Relaxed crystal structures

ScVO4 (Cmcm), relaxed in HSE06:
{"group": "Cmcm", "cell": {"a": 5.66, "b": 8.466, "c": 6.537}, "sites": [["Sc", "4a", 0, 0, 0], ["V", "4c", 0, 0.3578, 0.25], ["O", "8g", 0.2599, 0.4722, 0.25], ["O", "8f", 0, 0.2435, 0.0466]]}
